Relaxed surfaces of TiVC2 (R-3m)

Miller indices refer to the conventional cell with roughly a = 3.0 Å, c = 14.7 Å. A slab's termination, or an adsorbate's site, needn't be the most stable one. Unless it was free, the lattice is the bulk crystal's, which may come from another functional.

A (10-14) slab with F added as an adsorbate (C30FTi15V15), relaxed in r2SCAN with the first 36 atoms held:
61
Lattice="2.9886 5.9891 0 -5.9772 5.9891 0 0 0 23.214" pbc="T T F"
C -2.989 3.068 6.095
C 0 3.068 6.095
C -2.989 5.96 6.111
C 0 5.96 6.111
C -2.989 9.057 6.095
C -2.989 11.95 6.111
Ti -1.494 1.512 6.195
Ti -4.483 7.501 6.195
Ti -1.494 7.501 6.195
V -4.483 4.518 6.299
V -1.494 4.518 6.299
V 1.494 4.518 6.299
C -4.483 4.536 8.201
C -1.494 4.536 8.201
C 1.494 4.536 8.201
C -4.483 7.465 8.244
C -1.494 7.465 8.244
C 1.494 7.465 8.244
V 0 0.046 8.305
Ti 0 2.979 8.297
V -2.989 6.035 8.305
V 0 6.035 8.305
Ti -2.989 8.968 8.297
Ti 0 8.968 8.297
C 0 0.035 10.324
C -2.989 6.024 10.324
C 0 6.024 10.324
V -1.494 1.503 10.357
C 0 2.972 10.39
Ti -4.483 4.498 10.357
Ti -1.494 4.498 10.357
Ti 1.494 4.498 10.357
V -4.483 7.492 10.357
V -1.494 7.492 10.357
C -2.989 8.961 10.39
C 0 8.961 10.39
Ti 0.018 0.037 12.433
V 0.033 2.941 12.416
Ti -3.006 6.032 12.43
Ti 0.001 6.01 12.417
V -3.02 8.935 12.42
V 0 8.956 12.41
C -1.489 1.528 12.469
C -1.496 4.457 12.505
C 1.495 4.452 12.508
C -4.483 7.524 12.481
C -1.498 7.518 12.469
C -1.491 10.448 12.509
V -1.495 4.474 14.404
V 1.501 4.48 14.415
V -1.498 10.45 14.411
Ti -1.492 7.476 14.519
Ti 1.493 7.482 14.52
C -2.99 3.028 14.577
C -0.011 3.042 14.595
C -2.973 5.9 14.621
C 0.003 5.925 14.601
C -2.976 9.029 14.588
C -3.004 11.891 14.616
Ti -4.483 7.469 14.856
F -4.483 7.485 16.654

A (10-14) slab with F added as an adsorbate (C30FTi15V15), relaxed in r2SCAN with the first 36 atoms held:
61
Lattice="2.9886 5.9891 0 -5.9772 5.9891 0 0 0 23.214" pbc="T T F"
C -2.989 3.068 6.095
C 0 3.068 6.095
C -2.989 5.96 6.111
C 0 5.96 6.111
C -2.989 9.057 6.095
C -2.989 11.95 6.111
Ti -1.494 1.512 6.195
Ti -4.483 7.501 6.195
Ti -1.494 7.501 6.195
V -4.483 4.518 6.299
V -1.494 4.518 6.299
V 1.494 4.518 6.299
C -4.483 4.536 8.201
C -1.494 4.536 8.201
C 1.494 4.536 8.201
C -4.483 7.465 8.244
C -1.494 7.465 8.244
C 1.494 7.465 8.244
V 0 0.046 8.305
Ti 0 2.979 8.297
V -2.989 6.035 8.305
V 0 6.035 8.305
Ti -2.989 8.968 8.297
Ti 0 8.968 8.297
C 0 0.035 10.324
C -2.989 6.024 10.324
C 0 6.024 10.324
V -1.494 1.503 10.357
C 0 2.972 10.39
Ti -4.483 4.498 10.357
Ti -1.494 4.498 10.357
Ti 1.494 4.498 10.357
V -4.483 7.492 10.357
V -1.494 7.492 10.357
C -2.989 8.961 10.39
C 0 8.961 10.39
Ti -0.001 0.035 12.412
V -2.95 2.991 12.429
V -0.041 3.003 12.427
Ti -2.967 5.98 12.431
Ti -0.019 5.995 12.435
V -2.986 8.939 12.404
C -1.495 1.537 12.471
C -1.493 4.45 12.511
C 1.491 4.459 12.513
C -4.478 7.52 12.455
C -1.498 7.513 12.467
C -1.492 10.448 12.512
V 1.503 4.476 14.415
V -1.503 10.469 14.414
Ti -4.482 7.483 14.501
Ti -1.494 7.496 14.516
Ti 1.493 7.477 14.521
C -3.011 3.026 14.583
C 0.022 3.027 14.585
C -3.007 5.947 14.617
C 0.018 5.948 14.616
C -2.99 9.028 14.577
C -2.988 11.918 14.603
V -1.492 4.494 14.701
F -1.496 4.447 16.495
